Relaxed structures from a DFT study of HfBr4 adsorbed on bare Cu2O(111)

They can include metastable forms and reference structures, such as a clean host or a free molecule. Learned potentials proposed many of the starting structures, and made any amorphous part.

A slab (4 Br, 64 Cu, 1 Hf and 32 O atoms), relaxed in r2SCAN+rVV10 with the first 48 atoms held:
101
Lattice="11.9648 0 0 -5.9824 10.3618 0 0 0 30" pbc="T T F"
O 3.5 1.739 5
O 9.482 1.739 5
O 0.509 6.92 5
O 6.491 6.92 5
Cu -1.04 2.603 5.627
Cu 4.942 2.603 5.627
Cu -4.031 7.784 5.627
Cu 1.951 7.784 5.627
Cu 3.378 0.077 5.687
Cu 9.361 0.077 5.687
Cu 2.124 2.662 5.716
Cu 8.107 2.662 5.716
Cu 0.387 5.258 5.687
Cu 6.369 5.258 5.687
Cu -0.867 7.843 5.716
Cu 5.116 7.843 5.716
O 0.505 3.472 6.111
O 6.487 3.472 6.111
O -2.486 8.653 6.111
O 3.496 8.653 6.111
Cu -2.011 4.684 6.224
Cu 3.971 4.684 6.224
Cu -5.002 9.865 6.224
Cu 0.98 9.865 6.224
O -0.15 0.395 7.472
O 5.833 0.395 7.472
O -3.141 5.576 7.472
O 2.841 5.576 7.472
Cu 0.05 3.676 7.914
Cu 6.032 3.676 7.914
Cu -2.941 8.857 7.914
Cu 3.041 8.857 7.914
Cu 1.334 1.229 8.211
Cu 4.325 1.218 8.158
Cu 7.316 1.229 8.211
Cu 10.307 1.218 8.158
Cu -1.658 6.41 8.211
Cu 1.334 6.399 8.158
Cu 4.325 6.41 8.211
Cu 7.316 6.399 8.158
Cu 2.772 3.872 8.253
Cu 8.754 3.872 8.253
Cu -0.219 9.053 8.253
Cu 5.763 9.053 8.253
O 2.842 2.11 8.836
O 8.824 2.11 8.836
O -0.149 7.291 8.836
O 5.833 7.291 8.836
O -0.211 3.889 9.731
O 5.704 3.886 9.723
O -3.242 8.909 9.744
O 2.737 9.047 9.73
Cu -0.189 2.154 10.375
Cu 5.684 2.153 10.381
Cu 1.302 4.784 10.356
Cu 4.218 4.776 10.405
Cu -4.702 9.875 10.353
Cu -1.78 9.883 10.354
Cu 1.236 9.901 10.415
Cu 4.257 9.886 10.396
Cu -1.71 4.659 10.527
Cu 7.219 4.652 10.511
Cu -3.217 7.179 10.479
Cu 2.76 7.352 10.504
Cu 8.781 2.165 10.668
Cu 2.872 2.495 10.724
Cu -0.154 7.151 10.662
Cu 5.75 7.17 10.662
O -0.202 0.413 11
O 5.688 0.412 11.013
O 8.736 5.461 11.228
O 2.759 5.638 11.183
Cu 2.711 0.583 12.087
Cu 2.629 4.166 12.381
O 8.747 2.21 12.51
O -0.165 7.052 12.499
O 5.725 7.102 12.5
Cu -4.687 8.129 12.591
Cu -1.705 8.103 12.582
Cu -1.51 2.851 12.729
Cu 7.042 2.86 12.697
Cu 5.593 5.274 12.711
Cu 1.316 8.138 12.701
Cu 4.227 8.16 12.698
Cu 5.822 0.095 12.847
Cu 11.751 0.115 12.84
Cu 8.739 0.393 12.769
Cu -0.011 5.228 12.75
Cu -3.215 6.017 13.009
O -3.186 9.192 13.006
O 5.45 3.538 13.181
Cu 4.049 2.41 13.296
O 0.069 3.505 13.291
O 2.766 9.038 13.263
Cu 1.453 2.371 13.454
O 2.809 1.362 14.272
Hf -3.153 9.876 14.915
Br 6.077 10.011 15.047
Br -3.182 6.873 15.122
Br -0.449 10.012 15.064
Br -3.19 9.774 17.433

A slab (4 Br, 64 Cu, 1 Hf and 32 O atoms), relaxed in r2SCAN+rVV10 with the first 48 atoms held:
101
Lattice="11.9648 0 0 -5.9824 10.3618 0 0 0 30" pbc="T T F"
O 3.5 1.739 5
O 9.482 1.739 5
O 0.509 6.92 5
O 6.491 6.92 5
Cu -1.04 2.603 5.627
Cu 4.942 2.603 5.627
Cu -4.031 7.784 5.627
Cu 1.951 7.784 5.627
Cu 3.378 0.077 5.687
Cu 9.361 0.077 5.687
Cu 2.124 2.662 5.716
Cu 8.107 2.662 5.716
Cu 0.387 5.258 5.687
Cu 6.369 5.258 5.687
Cu -0.867 7.843 5.716
Cu 5.116 7.843 5.716
O 0.505 3.472 6.111
O 6.487 3.472 6.111
O -2.486 8.653 6.111
O 3.496 8.653 6.111
Cu -2.011 4.684 6.224
Cu 3.971 4.684 6.224
Cu -5.002 9.865 6.224
Cu 0.98 9.865 6.224
O -0.15 0.395 7.472
O 5.833 0.395 7.472
O -3.141 5.576 7.472
O 2.841 5.576 7.472
Cu 0.05 3.676 7.914
Cu 6.032 3.676 7.914
Cu -2.941 8.857 7.914
Cu 3.041 8.857 7.914
Cu 1.334 1.229 8.211
Cu 4.325 1.218 8.158
Cu 7.316 1.229 8.211
Cu 10.307 1.218 8.158
Cu -1.658 6.41 8.211
Cu 1.334 6.399 8.158
Cu 4.325 6.41 8.211
Cu 7.316 6.399 8.158
Cu 2.772 3.872 8.253
Cu 8.754 3.872 8.253
Cu -0.219 9.053 8.253
Cu 5.763 9.053 8.253
O 2.842 2.11 8.836
O 8.824 2.11 8.836
O -0.149 7.291 8.836
O 5.833 7.291 8.836
O -0.254 3.879 9.714
O 5.726 3.859 9.737
O -3.2 9.1 9.744
O 2.834 8.837 9.768
Cu 1.245 4.806 10.306
Cu -0.245 2.142 10.379
Cu 5.831 2.117 10.413
Cu -3.221 7.364 10.431
Cu -4.67 10.003 10.437
Cu -1.675 9.955 10.404
Cu -1.724 4.724 10.47
Cu 7.225 4.706 10.462
Cu 1.392 9.762 10.49
Cu 4.268 9.823 10.49
Cu 4.192 4.574 10.566
Cu 3.228 1.996 10.66
Cu 8.906 2.111 10.673
Cu 2.743 7.152 10.655
Cu 5.736 7.214 10.652
Cu -0.241 7.257 10.663
O 5.896 0.359 11.031
O -0.22 0.432 11.103
O -3.23 5.609 11.076
O 2.701 5.401 11.294
Cu 2.237 3.537 12.195
O 9.009 2.136 12.517
Cu 4.507 2.811 12.519
O 5.722 7.219 12.476
O -0.427 7.261 12.497
Cu -4.725 8.324 12.57
Cu -1.934 8.334 12.648
Cu 8.855 0.305 12.707
Cu -1.288 2.914 12.679
Cu -0.226 5.447 12.712
Cu 5.871 5.403 12.729
Cu 1.183 8.146 12.663
Cu 4.138 8.145 12.659
Cu 5.422 0.367 12.846
Cu 2.822 1.097 12.752
Cu 7.393 2.971 12.779
Cu -3.362 6.062 12.877
Cu 11.554 0.105 12.951
O 0.329 3.731 12.967
O -3.346 9.478 13.13
O 5.872 3.718 13.345
O 2.653 8.967 13.268
Cu 1.081 2.447 14.017
O 2.092 1.288 14.929
Br -3.405 6.78 15.019
Br 5.657 9.591 15.083
Br -0.825 10.245 15.061
Hf -3.562 9.826 15.155
Br -3.379 9.367 17.622

A slab (64 Cu and 32 O atoms), relaxed in r2SCAN+rVV10 with the first 48 atoms held:
96
Lattice="11.9648 0 0 -5.9824 10.3618 0 0 0 26" pbc="T T F"
O 3.5 1.739 5
O 9.482 1.739 5
O 0.509 6.92 5
O 6.491 6.92 5
Cu -1.04 2.603 5.627
Cu 4.942 2.603 5.627
Cu -4.031 7.784 5.627
Cu 1.951 7.784 5.627
Cu 3.378 0.077 5.687
Cu 9.361 0.077 5.687
Cu 2.124 2.662 5.716
Cu 8.107 2.662 5.716
Cu 0.387 5.258 5.687
Cu 6.369 5.258 5.687
Cu -0.867 7.843 5.716
Cu 5.116 7.843 5.716
O 0.505 3.472 6.111
O 6.487 3.472 6.111
O -2.486 8.653 6.111
O 3.496 8.653 6.111
Cu -2.011 4.684 6.224
Cu 3.971 4.684 6.224
Cu -5.002 9.865 6.224
Cu 0.98 9.865 6.224
O -0.15 0.395 7.472
O 5.833 0.395 7.472
O -3.141 5.576 7.472
O 2.841 5.576 7.472
Cu 0.05 3.676 7.914
Cu 6.032 3.676 7.914
Cu -2.941 8.857 7.914
Cu 3.041 8.857 7.914
Cu 1.334 1.229 8.211
Cu 4.325 1.218 8.158
Cu 7.316 1.229 8.211
Cu 10.307 1.218 8.158
Cu -1.658 6.41 8.211
Cu 1.334 6.399 8.158
Cu 4.325 6.41 8.211
Cu 7.316 6.399 8.158
Cu 2.772 3.872 8.253
Cu 8.754 3.872 8.253
Cu -0.219 9.053 8.253
Cu 5.763 9.053 8.253
O 2.842 2.11 8.836
O 8.824 2.11 8.836
O -0.149 7.291 8.836
O 5.833 7.291 8.836
O 5.598 3.884 9.707
O -0.189 3.963 9.735
O -3.19 9.046 9.733
O 2.713 8.98 9.732
Cu -1.579 9.87 10.19
Cu -3.264 7.279 10.294
Cu 4.212 9.886 10.331
Cu -0.125 2.216 10.368
Cu -1.751 4.728 10.376
Cu 1.325 4.84 10.37
Cu -4.683 9.949 10.354
Cu 5.682 2.19 10.486
Cu 4.14 4.739 10.507
Cu 7.095 4.717 10.451
Cu 2.742 7.281 10.513
Cu 1.279 9.907 10.491
Cu 8.697 2.246 10.66
Cu 6.014 7.325 10.666
Cu -0.076 7.465 10.675
Cu 2.802 1.952 10.764
O 11.704 0.437 10.877
O 8.667 5.537 10.98
O 5.776 0.451 11.103
O 2.72 5.617 11.258
Cu 4.286 0.521 12.331
Cu 1.567 3.361 12.277
O 8.675 2.373 12.495
O 6.237 7.399 12.503
O 0.013 7.621 12.531
Cu 3.982 2.961 12.55
Cu 7.004 3.153 12.649
Cu -2.637 6.383 12.551
Cu -0.14 0.318 12.742
Cu 9.021 0.56 12.695
Cu -1.726 3.347 12.689
Cu 5.843 5.584 12.65
Cu 1.666 8.419 12.68
Cu 4.69 8.37 12.728
Cu -4.203 8.454 12.774
Cu -0.223 5.841 12.865
Cu -1.548 8.477 12.976
Cu 2.188 1.207 13.156
O 5.444 3.9 13.17
O -0.091 4.069 13.168
O 3.186 9.207 13.229
O -2.893 9.654 13.272
Cu 0.156 2.447 14.032
O 0.7 0.767 14.311
